Relaxed structures from a DFT study of these cases:
- Ti (P63/mmc)
- pseudomorphic Ti on Rh(100)

They can include metastable forms and reference structures, such as a clean host or a free molecule. Learned potentials proposed many of the starting structures, and made any amorphous part.

Whole layers (Rh9Ti, net moment 1.7 μB), relaxed in r2SCAN+rVV10 with the first 2 atoms held:
10
Lattice="2.6787 0 0 0 2.6787 0 0 0 37.2" pbc="T T F"
Rh 0 0 2
Rh 1.339 1.339 3.894
Rh 0 0 5.781
Rh 1.339 1.339 7.686
Rh 0 0 9.574
Rh 1.339 1.339 11.471
Rh 0 0 13.375
Rh 1.339 1.339 15.237
Rh 0 0 17.227
Ti 1.339 1.339 19.017

Whole layers (Rh9Ti, net moment 0.6 μB), relaxed in PBEsol with the first 2 atoms held:
10
Lattice="2.673 0 0 0 2.673 0 0 0 37.1215" pbc="T T F"
Rh 0 0 1.996
Rh 1.337 1.337 3.886
Rh 0 0 5.768
Rh 1.337 1.337 7.668
Rh 0 0 9.553
Rh 1.337 1.337 11.445
Rh 0 0 13.344
Rh 1.337 1.337 15.205
Rh 0 0 17.163
Ti 1.337 1.337 18.992

Whole layers (Rh9Ti, net moment 0.7 μB), relaxed in rev-vdW-DF2 with the first 2 atoms held:
10
Lattice="2.6953 0 0 0 2.6953 0 0 0 37.4306" pbc="T T F"
Rh 0 0 2.012
Rh 1.348 1.348 3.918
Rh 0 0 5.815
Rh 1.348 1.348 7.731
Rh 0 0 9.632
Rh 1.348 1.348 11.539
Rh 0 0 13.454
Rh 1.348 1.348 15.33
Rh 0 0 17.313
Ti 1.348 1.348 19.14

Whole layers (Rh9Ti, net moment 1.3 μB), relaxed in RPBE with the first 2 atoms held:
10
Lattice="2.725 0 0 0 2.725 0 0 0 37.8443" pbc="T T F"
Rh 0 0 2.035
Rh 1.363 1.363 3.961
Rh 0 0 5.878
Rh 1.363 1.363 7.816
Rh 0 0 9.738
Rh 1.363 1.363 11.667
Rh 0 0 13.604
Rh 1.363 1.363 15.497
Rh 0 0 17.523
Ti 1.363 1.363 19.333

Whole layers (Rh9Ti2, net moment 0.5 μB), relaxed in r2SCAN+rVV10 with the first 2 atoms held:
11
Lattice="2.6787 0 0 0 2.6787 0 0 0 37.2" pbc="T T F"
Rh 0 0 2
Rh 1.339 1.339 3.894
Rh 0 0 5.781
Rh 1.339 1.339 7.686
Rh 0 0 9.573
Rh 1.339 1.339 11.468
Rh 2.678 2.678 13.372
Rh 1.339 1.339 15.251
Rh 2.678 2.678 17.171
Ti 1.339 1.339 19.139
Ti 2.678 2.678 21.273

Whole layers (Rh9Ti2, net moment 0.4 μB), relaxed in PBEsol with the first 2 atoms held:
11
Lattice="2.673 0 0 0 2.673 0 0 0 37.1215" pbc="T T F"
Rh 0 0 1.996
Rh 1.337 1.337 3.886
Rh 0 0 5.768
Rh 1.337 1.337 7.668
Rh 0 0 9.552
Rh 1.337 1.337 11.442
Rh 0 0 13.341
Rh 1.337 1.337 15.216
Rh 0 0 17.129
Ti 1.337 1.337 19.092
Ti 0 0 21.135

Whole layers (Rh9Ti2, net moment 0.4 μB), relaxed in rev-vdW-DF2 with the first 2 atoms held:
11
Lattice="2.6953 0 0 0 2.6953 0 0 0 37.4306" pbc="T T F"
Rh 0 0 2.012
Rh 1.348 1.348 3.918
Rh 0 0 5.816
Rh 1.348 1.348 7.732
Rh 0.001 0.001 9.632
Rh 1.349 1.349 11.538
Rh 0.002 0.002 13.454
Rh 1.35 1.35 15.341
Rh 0.002 0.002 17.282
Ti 1.351 1.351 19.236
Ti 0.004 0.004 21.282

Whole layers (Rh9Ti2, net moment 0.5 μB), relaxed in RPBE with the first 2 atoms held:
11
Lattice="2.725 0 0 0 2.725 0 0 0 37.8443" pbc="T T F"
Rh 0 0 2.035
Rh 1.363 1.363 3.961
Rh 2.725 2.725 5.879
Rh 1.362 1.362 7.817
Rh 2.724 2.724 9.738
Rh 1.361 1.361 11.666
Rh 2.724 2.724 13.604
Rh 1.361 1.361 15.511
Rh 2.723 2.723 17.476
Ti 1.36 1.36 19.456
Ti 2.722 2.722 21.532

Whole layers (Rh9Ti3, net moment 1.2 μB), relaxed in r2SCAN+rVV10 with the first 2 atoms held:
12
Lattice="2.6787 0 0 0 2.6787 0 0 0 37.2" pbc="T T F"
Rh 0 0 2
Rh 1.339 1.339 3.894
Rh 0 0 5.781
Rh 1.34 1.34 7.686
Rh 0 0 9.573
Rh 1.34 1.34 11.47
Rh 0.001 0.001 13.371
Rh 1.34 1.34 15.246
Rh 0.001 0.001 17.19
Ti 1.34 1.34 19.07
Ti 0.001 0.001 21.547
Ti 1.34 1.34 23.637

Whole layers (Rh9Ti3), relaxed in PBEsol with the first 2 atoms held:
12
Lattice="2.673 0 0 0 2.673 0 0 0 37.1215" pbc="T T F"
Rh 0 0 1.996
Rh 1.337 1.337 3.886
Rh 0 0 5.768
Rh 1.337 1.337 7.668
Rh 0 0 9.553
Rh 1.337 1.337 11.445
Rh 0 0 13.343
Rh 1.337 1.337 15.213
Rh 0 0 17.148
Ti 1.337 1.337 19.021
Ti 0 0 21.415
Ti 1.337 1.337 23.43

Whole layers (Rh9Ti3, net moment 0.1 μB), relaxed in rev-vdW-DF2 with the first 2 atoms held:
12
Lattice="2.6953 0 0 0 2.6953 0 0 0 37.4306" pbc="T T F"
Rh 0 0 2.012
Rh 1.348 1.348 3.918
Rh 0 0 5.815
Rh 1.348 1.348 7.731
Rh 0 0 9.632
Rh 1.348 1.348 11.539
Rh 0 0 13.453
Rh 1.348 1.348 15.337
Rh 0 0 17.299
Ti 1.348 1.348 19.169
Ti 0 0 21.545
Ti 1.348 1.348 23.567

Whole layers (Rh9Ti3, net moment 0.1 μB), relaxed in RPBE with the first 2 atoms held:
12
Lattice="2.725 0 0 0 2.725 0 0 0 37.8443" pbc="T T F"
Rh 0 0 2.035
Rh 1.363 1.363 3.961
Rh 0 0 5.878
Rh 1.363 1.363 7.816
Rh 0 0 9.737
Rh 1.363 1.363 11.666
Rh 0 0 13.6
Rh 1.363 1.363 15.504
Rh 0 0 17.49
Ti 1.363 1.363 19.38
Ti 0 0 21.862
Ti 1.363 1.363 23.909

Whole layers (Rh9Ti, net moment 0.3 μB), relaxed in r2SCAN+rVV10 with the first 2 atoms held:
10
Lattice="2.6787 0 0 0 2.6787 0 0 0 37.2" pbc="T T F"
Rh 0 0 2
Rh 1.339 1.339 3.894
Rh 0 0 5.778
Rh 1.339 1.339 7.682
Rh 0 0 9.577
Rh 1.339 1.339 11.471
Rh 0 0 13.354
Rh 1.339 1.339 15.289
Ti 0 0 17.211
Rh 1.339 1.339 18.985

Whole layers (Rh9Ti), relaxed in PBEsol with the first 2 atoms held:
10
Lattice="2.673 0 0 0 2.673 0 0 0 37.1215" pbc="T T F"
Rh 0 0 1.996
Rh 1.337 1.337 3.886
Rh 0 0 5.766
Rh 1.337 1.337 7.665
Rh 0 0 9.557
Rh 1.337 1.337 11.446
Rh 0 0 13.326
Rh 1.337 1.337 15.25
Ti 0 0 17.175
Rh 1.337 1.337 18.93

Whole layers (Rh9Ti), relaxed in rev-vdW-DF2 with the first 2 atoms held:
10
Lattice="2.6953 0 0 0 2.6953 0 0 0 37.4306" pbc="T T F"
Rh 0 0 2.012
Rh 1.348 1.348 3.918
Rh 0 0 5.813
Rh 1.348 1.348 7.729
Rh 0 0 9.636
Rh 1.348 1.348 11.541
Rh 0 0 13.435
Rh 1.348 1.348 15.384
Ti 0 0 17.306
Rh 1.348 1.348 19.066

Whole layers (Rh9Ti), relaxed in RPBE with the first 2 atoms held:
10
Lattice="2.725 0 0 0 2.725 0 0 0 37.8443" pbc="T T F"
Rh 0 0 2.035
Rh 1.363 1.363 3.961
Rh 0 0 5.876
Rh 1.363 1.363 7.813
Rh 0 0 9.741
Rh 1.363 1.363 11.668
Rh 0 0 13.581
Rh 1.363 1.363 15.555
Ti 0 0 17.499
Rh 1.363 1.363 19.274
